Relaxed crystal structures

Li6Sn2O7 (P-1), relaxed in r2SCAN:
{"group": "P-1", "cell": {"a": 5.238, "b": 5.254, "c": 5.959, "alpha": 72.58, "beta": 88.9, "gamma": 79.27}, "sites": [["Li", "2i", 0.1292, 0.2831, 0.1696], ["Li", "2i", 0.1332, 0.3294, 0.6746], ["Li", "2i", 0.4337, 0.7367, 0.5601], ["Sn", "2i", 0.3571, 0.7554, 0.0691], ["O", "1a", 0, 0, 0], ["O", "2i", 0.2382, 0.5166, 0.366], ["O", "2i", 0.2701, 0.5153, 0.8744], ["O", "2i", 0.4965, -0.0001, 0.2353]]}

Li6Sn2O7 (C2/c), relaxed in r2SCAN:
{"group": "C2/c", "cell": {"a": 10.323, "b": 5.898, "c": 10, "beta": 100.25}, "sites": [["Sn", "8f", 0.184, 0.1253, 0.3658], ["O", "4e", 0, 0.1583, 0.25], ["O", "8f", 0.2504, 0.3836, 0.2556], ["O", "8f", 0.367, 0.1311, 0.4975], ["O", "8f", 0.1209, 0.8768, 0.4769], ["Li", "8f", 0.2064, 0.6324, 0.3934], ["Li", "8f", 0.0658, 0.9017, 0.104], ["Li", "8f", 0.0625, 0.3548, 0.0887]]}
